Relaxed point defects in Zn4TeSe3 (R3m)

Each is one defect in a periodic cell, named by the atoms that it adds and removes. Nearby atoms may have rearranged, and its site needn't be the most stable one. Unless it was free, the lattice is the bulk crystal's, which may come from another functional.

One interstitial Cu atom (CuSe21Te7Zn28), relaxed in r2SCAN+rVV10 with the lattice free:
57
Lattice="-10.2258 -3.5423 0 8.1807 -7.0847 0 -6.1355 1.1808 13.326" pbc="T T T"
Zn -2.051 -10.539 0.035
Zn -4.089 -7.084 0.046
Zn -2.116 -3.591 0.035
Zn 2.125 -3.579 0.035
Zn 0.003 -7.18 0.133
Zn 4.007 -7.037 0.133
Zn -6.052 -3.492 0.133
Se -4.089 -7.084 2.468
Se 0.001 -7.081 2.526
Se 4.094 -7.085 2.526
Se -10.223 -3.528 2.464
Se -6.137 -3.543 2.526
Se -2.056 -3.547 2.464
Se 2.057 -3.55 2.464
Zn -4.077 -9.433 3.248
Zn -6.129 -5.919 3.248
Zn -2.061 -5.899 3.248
Zn 0.001 -2.361 3.194
Zn 2.053 -5.895 3.269
Zn -8.19 -2.359 3.269
Zn -4.085 -2.37 3.269
Se -4.088 -9.445 5.693
Se -6.135 -5.904 5.693
Se -2.044 -5.902 5.693
Se 2.047 -5.902 5.712
Se -8.18 -2.361 5.712
Se -4.088 -2.361 5.712
Se 0.001 -2.361 5.653
Zn -6.13 -8.26 6.445
Zn -2.05 -8.263 6.445
Zn -8.188 -4.73 6.433
Zn -4.087 -4.728 6.445
Zn -0.001 -4.71 6.433
Zn -2.032 -1.184 6.433
Zn -6.134 -1.18 6.46
Se -6.129 -8.257 8.906
Se -2.053 -8.264 8.906
Se -8.191 -4.726 8.895
Se -4.086 -4.73 8.906
Se 0.004 -4.711 8.895
Se -6.134 -1.18 8.93
Se -2.035 -1.188 8.895
Zn -8.175 -7.084 9.632
Zn -0.008 -7.073 9.606
Zn -6.139 -3.555 9.606
Zn -10.227 -3.537 9.632
Zn -2.046 -3.545 9.632
Zn -4.075 0.004 9.606
Zn -4.089 -7.084 9.654
Te -4.089 -7.084 12.328
Te -8.178 -7.05 12.296
Te -6.13 -3.652 12.28
Te -10.255 -3.557 12.296
Te -2.015 -3.56 12.296
Te -14.222 -3.483 12.28
Te -8.277 0.053 12.28
Cu -6.134 -1.18 12.846

One interstitial Ni atom (NiSe24Te8Zn32), relaxed in r2SCAN+rVV10 with the lattice free:
65
Lattice="8.1385 7.0457 0 8.1385 -7.0457 0 0 16.4399 -13.3456" pbc="T T T"
Zn 8.128 9.407 -13.321
Zn 6.104 12.907 -13.318
Zn 10.223 12.948 -13.268
Zn 4.066 16.422 -13.343
Zn 8.142 16.422 -13.343
Zn 12.218 16.453 -13.321
Zn 6.104 19.908 -13.268
Zn 10.123 19.994 -13.268
Se 8.15 9.384 -10.881
Se 2.04 12.913 -10.858
Se 6.104 12.93 -10.88
Se 10.168 12.913 -10.858
Se 14.242 12.918 -10.856
Se 4.071 16.442 -10.904
Se 8.136 16.442 -10.904
Se 12.197 16.43 -10.881
Zn 6.104 10.567 -10.154
Zn 8.147 7.049 -10.096
Zn 10.177 10.552 -10.111
Zn 4.081 14.105 -10.111
Zn 8.127 14.105 -10.111
Zn 12.2 14.095 -10.096
Zn 6.104 17.603 -10.112
Zn 10.17 17.598 -10.111
Se 4.068 7.042 -7.652
Se 8.14 7.042 -7.652
Se 12.213 7.052 -7.666
Se 2.038 10.563 -7.665
Se 6.104 10.57 -7.688
Se 10.17 10.563 -7.665
Se 14.242 10.563 -7.663
Se 8.134 14.097 -7.666
Zn 8.144 4.688 -6.898
Zn 2.029 8.215 -6.892
Zn 6.104 8.229 -6.898
Zn 10.179 8.215 -6.892
Zn 14.242 8.22 -6.876
Zn 4.076 11.746 -6.907
Zn 8.132 11.746 -6.907
Zn 12.202 11.734 -6.898
Se 4.061 4.687 -4.451
Se 8.147 4.687 -4.451
Se 12.205 4.71 -4.458
Se 6.104 8.222 -4.451
Se 8.141 11.755 -4.458
Se 6.104 1.17 -4.423
Se 10.161 1.167 -4.445
Se 10.185 8.213 -4.445
Zn 12.199 2.356 -3.71
Zn 2.039 5.868 -3.654
Zn 6.104 5.863 -3.709
Zn 10.168 5.868 -3.654
Zn 14.242 5.859 -3.651
Zn 8.147 9.401 -3.71
Zn 4.071 2.348 -3.65
Zn 8.137 2.348 -3.65
Te 8.224 -4.641 -1.093
Te 12.122 2.405 -1.093
Te 6.104 5.776 -1.091
Te 6.104 -1.199 -1.017
Te 10.199 -1.167 -1.014
Te 4.07 2.341 -1.011
Te 8.138 2.341 -1.011
Te 10.148 5.879 -1.014
Ni 14.242 1.179 -0.624

One interstitial C atom (CSe24Te8Zn32), relaxed in r2SCAN+rVV10 with the lattice free:
65
Lattice="8.2937 7.0836 -0.1289 8.1342 -6.8994 -0.0437 0.3271 16.394 -13.4325" pbc="T T T"
Zn 10.496 12.951 -13.453
Zn 8.218 16.569 -13.459
Zn 8.665 23.411 -13.541
Zn 11.993 16.174 -13.287
Se 14.604 13.074 -11.152
Se 2.333 12.854 -11.061
Se 6.418 12.944 -11.063
Se 4.361 16.434 -11.054
Se 8.433 9.45 -11.046
Se 10.493 12.98 -11.035
Se 8.433 16.484 -11.048
Se 12.564 16.478 -11.028
Zn 8.409 7.1 -10.292
Zn 6.388 10.606 -10.293
Zn 4.353 14.083 -10.294
Zn 8.445 14.135 -10.254
Zn 12.547 14.127 -10.274
Zn 6.392 17.629 -10.281
Zn 10.501 17.637 -10.307
Zn 10.464 10.644 -10.24
Se 12.496 7.204 -7.895
Se 6.358 10.602 -7.856
Se 14.54 10.719 -7.879
Se 8.408 7.118 -7.845
Se 2.258 10.524 -7.757
Se 10.444 10.656 -7.805
Se 8.454 14.116 -7.813
Se 4.278 7.074 -7.722
Zn 8.345 4.773 -7.081
Zn 6.358 8.269 -7.063
Zn 10.449 8.307 -7.052
Zn 14.546 8.373 -7.09
Zn 4.31 11.758 -7.105
Zn 8.37 11.77 -6.952
Zn 12.482 11.839 -7.046
Zn 2.222 8.177 -6.924
Se 12.471 4.966 -4.714
Se 8.469 4.726 -4.648
Se 6.343 8.253 -4.629
Se 10.432 8.338 -4.602
Se 8.48 11.822 -4.562
Se 6.254 1.285 -4.509
Se 10.427 1.343 -4.513
Se 4.297 4.773 -4.472
Zn 12.442 2.66 -4.037
Zn 6.448 5.847 -4.001
Zn 14.579 5.987 -3.916
Zn 8.343 9.521 -3.898
Zn 8.331 2.41 -3.762
Zn 10.422 6.006 -3.839
Zn 4.199 2.429 -3.721
Zn 11.451 -0.383 -3.031
C 12.621 0.258 -1.489
Te 12.582 2.418 -1.402
Te 6.317 6.033 -1.371
Te 9.726 -1.204 -1.169
Te 10.331 5.788 -1.196
Te 8.215 -4.671 -1.134
Te 5.972 -1.121 -1.126
Te 4.112 2.423 -1.08
Te 8.17 2.498 -1.12
Zn 10.422 3.365 -0.205
Zn 3.969 0.062 -0.052
Zn 6.096 3.733 -0.116
Zn 6.247 -3.445 -0.048

One interstitial F atom (FSe24Te8Zn32), relaxed in r2SCAN+rVV10 with the lattice free:
65
Lattice="8.124 7.0314 0 8.124 -7.0314 0 0 16.4066 -13.3545" pbc="T T T"
Zn 6.095 12.884 -13.273
Zn 10.154 12.896 -13.275
Zn 4.063 16.404 -13.31
Zn 8.127 16.404 -13.31
Zn 10.159 19.927 -13.275
Se 8.219 9.452 -10.974
Se 14.219 12.792 -10.972
Se 12.095 16.484 -10.974
Se 6.095 12.823 -10.876
Se 1.955 12.954 -10.877
Se 10.235 12.954 -10.877
Se 4.066 16.375 -10.9
Se 8.124 16.375 -10.9
Zn 10.204 10.614 -10.145
Zn 4.059 14.01 -10.149
Zn 8.131 14.01 -10.149
Zn 6.095 17.528 -10.136
Zn 10.109 17.646 -10.145
Zn 7.925 7.166 -10.046
Zn 6.095 10.34 -10.047
Zn 12.388 14.198 -10.046
F 6.095 8.216 -9.326
Se 12.194 7.057 -7.691
Se 2.05 10.54 -7.687
Se 10.14 10.54 -7.687
Se 14.219 10.552 -7.681
Se 8.119 14.089 -7.691
Se 3.987 6.978 -7.613
Se 8.203 6.978 -7.613
Se 6.095 10.652 -7.612
Zn 6.095 8.209 -7.145
Zn 8.149 4.653 -6.893
Zn 2.013 8.206 -6.902
Zn 10.176 8.206 -6.902
Zn 14.219 8.212 -6.916
Zn 12.164 11.684 -6.893
Zn 4.049 11.764 -6.901
Zn 8.14 11.764 -6.901
Se 6.095 1.175 -4.45
Se 6.095 8.21 -4.542
Se 10.158 1.18 -4.443
Se 4.071 4.68 -4.435
Se 8.119 4.68 -4.435
Se 12.181 4.701 -4.446
Se 10.155 8.212 -4.443
Se 8.133 11.732 -4.446
Zn 4.06 2.339 -3.678
Zn 8.13 2.339 -3.678
Zn 12.222 2.339 -3.72
Zn 2.039 5.863 -3.692
Zn 6.095 5.905 -3.703
Zn 10.15 5.863 -3.692
Zn 14.219 5.862 -3.688
Zn 8.091 9.37 -3.72
Te 8.125 -4.653 -1.065
Te 12.189 2.378 -1.065
Te 6.095 -1.179 -1.032
Te 10.151 -1.18 -1.05
Te 4.045 2.337 -1.041
Te 8.144 2.337 -1.041
Te 6.095 5.873 -1.045
Te 10.162 5.851 -1.05
Zn 8.142 -6.998 -0.008
Zn 12.172 0.033 -0.008
Zn 6.095 3.506 -0.008

One interstitial Cl atom (ClSe24Te8Zn32, net moment 1 μB), relaxed in r2SCAN+rVV10 with the lattice free:
65
Lattice="8.138 7.1593 -0.0445 8.138 -7.1593 0.0445 0 16.7883 -13.4016" pbc="T T T"
Zn 6.106 20.412 -13.385
Zn 10.139 20.412 -13.385
Cl 8.123 8.106 -11.442
Se 8.123 10.733 -11.266
Se 6.004 13.359 -10.975
Se 10.241 13.359 -10.975
Se 3.913 16.691 -10.993
Se 8.123 16.725 -10.975
Se 12.332 16.691 -10.993
Se 2.137 12.862 -10.914
Se 14.108 12.862 -10.914
Zn 5.986 11.01 -10.158
Zn 10.26 11.01 -10.158
Zn 3.926 14.368 -10.161
Zn 8.123 14.394 -10.216
Zn 12.319 14.368 -10.161
Zn 5.988 17.711 -10.187
Zn 10.257 17.711 -10.187
Zn 8.123 6.44 -9.946
Se 8.123 14.34 -7.763
Se 4.055 7.147 -7.678
Se 12.19 7.147 -7.678
Se 2.03 10.698 -7.696
Se 6.094 10.748 -7.735
Se 10.151 10.748 -7.735
Se 14.216 10.698 -7.696
Se 8.123 7.094 -7.638
Zn 6.076 8.357 -6.965
Zn 10.17 8.357 -6.965
Zn 4.054 11.926 -6.954
Zn 12.191 11.926 -6.954
Zn 8.123 11.983 -7.012
Zn 8.123 4.719 -6.867
Zn 2.02 8.347 -6.913
Zn 14.226 8.347 -6.913
Se 8.123 12.016 -4.573
Se 4.047 4.791 -4.464
Se 12.198 4.791 -4.464
Se 6.092 8.378 -4.513
Se 10.153 8.378 -4.513
Se 6.085 1.219 -4.424
Se 10.16 1.219 -4.424
Se 8.123 4.774 -4.434
Zn 8.123 9.648 -3.863
Zn 4.041 2.422 -3.676
Zn 12.204 2.422 -3.676
Zn 2.023 6.012 -3.705
Zn 6.079 6.001 -3.707
Zn 10.166 6.001 -3.707
Zn 14.223 6.012 -3.705
Zn 8.123 2.412 -3.646
Te 8.123 -4.554 -1.182
Te 6.1 5.992 -1.085
Te 10.145 5.992 -1.085
Te 6.071 -1.125 -1.031
Te 10.174 -1.125 -1.031
Te 4.057 2.435 -1.041
Te 8.123 2.413 -1.015
Te 12.188 2.435 -1.041
Zn 8.123 7.399 -0.327
Zn 6.074 -3.491 -0.016
Zn 10.171 -3.491 -0.016
Zn 8.123 0.038 -0.011
Zn 4.021 0.062 -0.035
Zn 12.224 0.062 -0.035

One interstitial Al atom (AlSe24Te8Zn32, net moment 0.8 μB), relaxed in r2SCAN+rVV10 with the lattice free:
65
Lattice="8.2444 7.1128 0.1289 8.1786 -7.0369 0.0448 -0.0653 16.4286 -13.2618" pbc="T T T"
Zn 8.235 9.484 -13.174
Zn 6.254 12.973 -13.168
Zn 4.114 16.503 -13.207
Zn 6.259 20.044 -13.167
Zn 10.324 20.054 -13.126
Zn 10.459 13.088 -12.981
Se 2.057 12.927 -10.815
Se 4.113 16.486 -10.768
Se 8.184 9.409 -10.74
Se 6.136 12.957 -10.738
Se 14.387 13.002 -10.685
Se 8.219 16.505 -10.737
Se 12.347 16.54 -10.702
Se 10.285 12.996 -10.601
Zn 8.183 7.051 -9.989
Zn 6.14 10.595 -9.988
Zn 10.232 10.598 -9.964
Zn 4.083 14.129 -10.002
Zn 8.182 14.15 -9.965
Zn 12.333 14.176 -9.957
Zn 6.162 17.669 -9.975
Zn 10.273 17.674 -9.938
Se 4.014 7.018 -7.677
Se 2.028 10.568 -7.61
Se 8.17 7.06 -7.528
Se 12.259 7.086 -7.505
Se 6.138 10.589 -7.523
Se 10.219 10.591 -7.512
Se 14.336 10.628 -7.469
Se 8.166 14.134 -7.515
Zn 1.977 8.193 -6.886
Zn 6.083 8.207 -6.906
Zn 8.142 4.684 -6.811
Zn 4.065 11.759 -6.81
Zn 10.216 8.25 -6.724
Zn 14.302 8.266 -6.705
Zn 8.194 11.778 -6.735
Zn 12.259 11.782 -6.743
Se 5.247 7.732 -4.657
Se 6.057 1.125 -4.374
Se 9.988 1.191 -4.378
Se 3.92 4.499 -4.409
Se 8.149 4.706 -4.349
Se 12.266 4.753 -4.303
Se 10.249 8.221 -4.27
Se 8.258 11.856 -4.279
Zn 4.011 2.204 -3.574
Zn 8.018 2.364 -3.566
Zn 11.91 2.44 -3.61
Zn 5.962 5.55 -3.636
Zn 2.03 5.898 -3.604
Zn 10.199 5.895 -3.507
Zn 14.358 5.888 -3.462
Zn 8.414 9.591 -3.352
Al 6.447 8.437 -2.716
Te 6.23 -1.111 -0.956
Te 12.508 2.48 -0.97
Te 6.308 6.025 -1.002
Te 10.371 -1.059 -0.914
Te 4.259 2.444 -0.944
Te 8.352 2.436 -0.942
Te 10.38 5.986 -0.874
Te 8.509 -4.515 -0.707
Zn 8.281 0.073 0.082
Zn 12.409 0.127 0.123

One interstitial N atom (NSe24Te8Zn32, net moment 1 μB), relaxed in r2SCAN+rVV10 with the lattice free:
65
Lattice="8.1403 7.106 0.0517 8.1402 -7.106 -0.0517 0 16.483 -13.1487" pbc="T T T"
Zn 6.125 12.931 -13.115
Zn 10.254 12.961 -13.128
Zn 10.136 20.067 -13.076
Se 8.128 9.363 -10.811
Se 14.265 12.927 -10.798
Se 12.263 16.469 -10.76
Se 2.05 12.926 -10.716
Se 6.125 12.896 -10.678
Se 10.2 12.926 -10.716
Se 4.086 16.474 -10.724
Se 8.164 16.474 -10.724
Zn 8.146 7.008 -10.055
Zn 10.168 10.538 -10.042
Zn 4.091 14.116 -9.963
Zn 8.159 14.116 -9.963
Zn 12.245 14.114 -10.004
Zn 10.222 17.644 -9.991
Zn 6.125 17.675 -9.976
Zn 6.125 10.515 -9.91
Se 4.06 6.97 -7.62
Se 8.19 6.97 -7.62
Se 12.233 7.016 -7.567
Se 2.095 10.541 -7.593
Se 10.155 10.541 -7.593
Se 14.265 10.571 -7.577
Se 8.157 14.122 -7.516
Se 6.125 10.451 -7.436
Zn 8.203 4.613 -6.89
Zn 2.071 8.192 -6.826
Zn 10.179 8.192 -6.826
Zn 14.265 8.215 -6.813
Zn 4.106 11.743 -6.789
Zn 8.144 11.743 -6.789
Zn 12.187 11.719 -6.838
Zn 6.125 8.006 -6.74
N 6.125 7.398 -4.888
Se 6.125 1.156 -4.411
Se 10.27 1.174 -4.417
Se 4.014 4.582 -4.444
Se 8.236 4.582 -4.444
Se 12.179 4.864 -4.397
Se 10.12 8.28 -4.365
Se 8.211 11.97 -4.345
Zn 6.125 5.684 -3.919
Zn 4.056 2.267 -3.626
Zn 8.194 2.267 -3.626
Zn 2.142 5.941 -3.585
Zn 10.108 5.941 -3.585
Zn 14.265 5.924 -3.581
Zn 12.046 2.616 -3.53
Se 6.125 8.633 -3.545
Zn 8.344 9.722 -3.478
Te 6.125 5.903 -1.177
Te 8.205 -4.689 -0.96
Te 6.125 -1.201 -1.009
Te 10.222 -1.176 -1.019
Te 4.092 2.351 -1.005
Te 8.158 2.351 -1.005
Te 10.169 5.93 -0.967
Te 12.185 2.417 -0.909
Zn 12.306 -0.011 -0.064
Zn 4.083 -0.009 -0.006
Zn 8.167 -0.009 -0.006
Zn 6.125 3.605 -0.041
Zn 8.084 7.095 -0.012

One interstitial B atom (BSe24Te8Zn32, net moment 1 μB), relaxed in r2SCAN+rVV10 with the lattice free:
65
Lattice="8.159 7.1068 0.0341 8.159 -7.1068 -0.0341 0 16.5186 -13.2188" pbc="T T T"
B 12.253 15.786 -11.236
Se 8.11 9.432 -10.822
Se 10.166 12.841 -10.818
Se 14.341 12.841 -10.818
Se 1.962 13.155 -10.801
Se 6.226 13.155 -10.801
Se 4.094 16.519 -10.788
Se 8.238 16.539 -10.788
Se 4.094 10.463 -10.673
Zn 12.253 14.025 -10.225
Zn 8.056 7.099 -10.033
Zn 10.19 10.522 -10.035
Zn 4.094 14.182 -10.016
Zn 8.292 14.206 -9.999
Zn 6.157 17.629 -10.001
Zn 1.78 10.899 -9.884
Zn 6.409 10.899 -9.884
Se 4.094 7.041 -7.728
Se 12.253 7.049 -7.601
Se 8.152 7.052 -7.591
Se 10.215 10.586 -7.587
Se 14.292 10.586 -7.587
Se 8.196 14.159 -7.557
Se 2.025 10.626 -7.501
Se 6.163 10.626 -7.501
Zn 2.097 8.211 -6.858
Zn 6.092 8.211 -6.858
Zn 12.253 11.815 -6.862
Zn 8.136 4.692 -6.813
Zn 10.205 8.228 -6.827
Zn 14.301 8.228 -6.827
Zn 4.094 11.809 -6.79
Zn 8.212 11.799 -6.779
Se 6.136 1.127 -4.413
Se 10.237 1.13 -4.437
Se 4.094 4.682 -4.438
Se 8.179 4.681 -4.383
Se 12.253 4.685 -4.371
Se 6.11 8.237 -4.403
Se 10.211 8.234 -4.379
Se 8.169 11.788 -4.349
Zn 8.191 2.301 -3.663
Zn 2.057 5.87 -3.672
Zn 6.131 5.87 -3.672
Zn 4.094 2.324 -3.65
Zn 12.253 2.321 -3.584
Zn 10.216 5.875 -3.606
Zn 14.291 5.875 -3.606
Zn 8.156 9.408 -3.629
Te 8.146 -4.804 -1.066
Te 10.156 -1.296 -1.091
Te 6.192 5.811 -1.056
Te 6.129 -1.242 -1.009
Te 12.253 2.216 -0.964
Te 4.094 2.327 -1.017
Te 8.201 2.303 -1.032
Te 10.219 5.865 -0.975
Zn 12.253 -0.272 -0.077
Zn 6.111 -3.621 -0.021
Zn 10.185 -3.639 -0.029
Zn 4.094 -0.034 -0.009
Zn 8.186 -0.046 -0.017
Zn 6.163 3.468 0.005
Zn 10.237 3.486 0.013
Zn 8.162 7.061 0.017

One interstitial H atom (HSe24Te8Zn32, net moment 1 μB), relaxed in r2SCAN+rVV10 with the lattice free:
65
Lattice="8.1409 7.1037 -0.0178 8.1409 -7.1037 0.0178 0 16.6088 -13.3321" pbc="T T T"
Zn 10.155 20.1 -13.292
Se 8.122 9.483 -10.888
Se 2.014 13.016 -10.85
Se 6.082 13.037 -10.887
Se 14.228 13.037 -10.887
Se 10.155 13.066 -10.923
Se 4.048 16.586 -10.906
Se 8.116 16.589 -10.901
Se 12.194 16.589 -10.901
Zn 10.155 10.709 -10.18
Zn 8.121 7.121 -10.101
Zn 6.09 10.674 -10.126
Zn 4.049 14.225 -10.118
Zn 8.116 14.233 -10.138
Zn 12.194 14.233 -10.138
Zn 6.079 17.778 -10.143
Zn 10.155 17.76 -10.127
Se 4.059 7.14 -7.67
Se 2.014 10.659 -7.663
Se 6.091 10.675 -7.676
Se 10.155 10.749 -7.745
Se 14.22 10.675 -7.676
Se 8.111 14.244 -7.688
Se 8.134 7.116 -7.644
Se 12.176 7.116 -7.644
Zn 10.155 8.391 -7.001
Zn 8.125 4.74 -6.883
Zn 2.014 8.303 -6.896
Zn 6.098 8.318 -6.902
Zn 14.213 8.318 -6.902
Zn 4.044 11.844 -6.901
Zn 8.114 11.887 -6.923
Zn 12.196 11.887 -6.923
Se 10.155 8.847 -4.611
Se 4.093 4.851 -4.454
Se 6.143 8.28 -4.451
Se 8.076 11.955 -4.472
Se 6.026 1.177 -4.433
Se 10.155 1.18 -4.43
Se 8.068 4.609 -4.438
Se 12.242 4.609 -4.438
H 10.155 7.117 -4.084
Zn 2.014 5.944 -3.677
Zn 6.147 5.944 -3.652
Zn 14.164 5.944 -3.652
Zn 8.044 9.636 -3.665
Zn 8.081 2.28 -3.648
Zn 12.229 2.28 -3.648
Zn 4.126 2.532 -3.647
Zn 10.155 5.54 -3.576
Te 8.123 -4.77 -1.016
Te 6.086 -1.223 -1.013
Te 10.155 -1.202 -1.033
Te 4.046 2.334 -1.033
Te 8.119 2.329 -1.019
Te 12.191 2.329 -1.019
Te 10.155 5.837 -0.978
Te 6.084 5.881 -1.031
Zn 6.088 -3.585 0.01
Zn 10.155 -3.556 -0.021
Zn 4.053 -0.034 -0.011
Zn 8.119 -0.026 -0.001
Zn 12.192 -0.026 -0.001
Zn 6.082 3.519 -0.008
Zn 8.117 7.069 -0.029

One interstitial O atom (OSe24Te8Zn32), relaxed in r2SCAN+rVV10 with the lattice free:
65
Lattice="8.1329 7.0417 -0.0119 8.129 -7.0372 -0.0067 0.0197 16.4302 -13.4117" pbc="T T T"
Zn 8.166 9.24 -13.229
Zn 5.994 13.006 -13.202
Se 2.038 12.892 -10.996
Se 10.15 12.9 -11.002
Se 14.226 12.891 -11.021
Se 4.064 16.427 -10.986
Se 8.143 16.429 -10.993
Se 12.203 16.417 -11.013
Se 8.127 9.316 -10.823
Se 6.04 12.942 -10.804
Zn 8.129 6.95 -10.151
Zn 6.075 10.548 -10.16
Zn 10.175 10.556 -10.18
Zn 8.138 14.102 -10.178
Zn 12.194 14.065 -10.24
Zn 6.101 17.591 -10.205
Zn 10.182 17.596 -10.209
Zn 3.995 14.112 -10.12
Se 4.027 7.007 -7.79
Se 14.234 10.553 -7.754
Se 8.129 7 -7.717
Se 12.177 7.048 -7.693
Se 2.042 10.553 -7.74
Se 6.088 10.553 -7.72
Se 10.166 10.558 -7.732
Se 8.139 14.095 -7.734
Zn 6.053 8.171 -7.048
Zn 8.13 11.746 -6.976
Zn 12.204 11.724 -6.96
Zn 8.136 4.665 -6.934
Zn 2.043 8.215 -6.94
Zn 10.146 8.212 -6.944
Zn 14.229 8.214 -6.95
Zn 4.062 11.728 -6.931
Se 6.046 8.172 -4.644
Se 6.115 1.162 -4.482
Se 10.186 1.19 -4.494
Se 4.09 4.693 -4.495
Se 8.141 4.679 -4.484
Se 12.196 4.698 -4.483
Se 10.187 8.212 -4.503
Se 8.153 11.761 -4.534
Zn 8.112 9.378 -3.933
Zn 8.147 2.334 -3.693
Zn 12.256 2.344 -3.726
Zn 4.084 2.35 -3.727
Zn 14.242 5.845 -3.72
Zn 2.057 5.875 -3.744
Zn 6.126 5.903 -3.732
Zn 10.155 5.874 -3.703
O 7.454 9.094 -2.213
Te 6.123 -1.197 -1.056
Te 10.174 -1.139 -1.105
Te 4.101 2.335 -1.086
Te 8.153 2.353 -1.058
Te 12.265 2.363 -1.077
Te 6.135 5.914 -1.081
Te 10.164 5.887 -1.057
Te 8.081 -4.713 -0.43
Zn 10.212 3.514 -0.053
Zn 6.118 3.56 -0.054
Zn 10.278 -3.449 -0.049
Zn 4.086 -0.009 -0.02
Zn 8.137 0.006 -0.019
Zn 12.215 0.017 -0.042
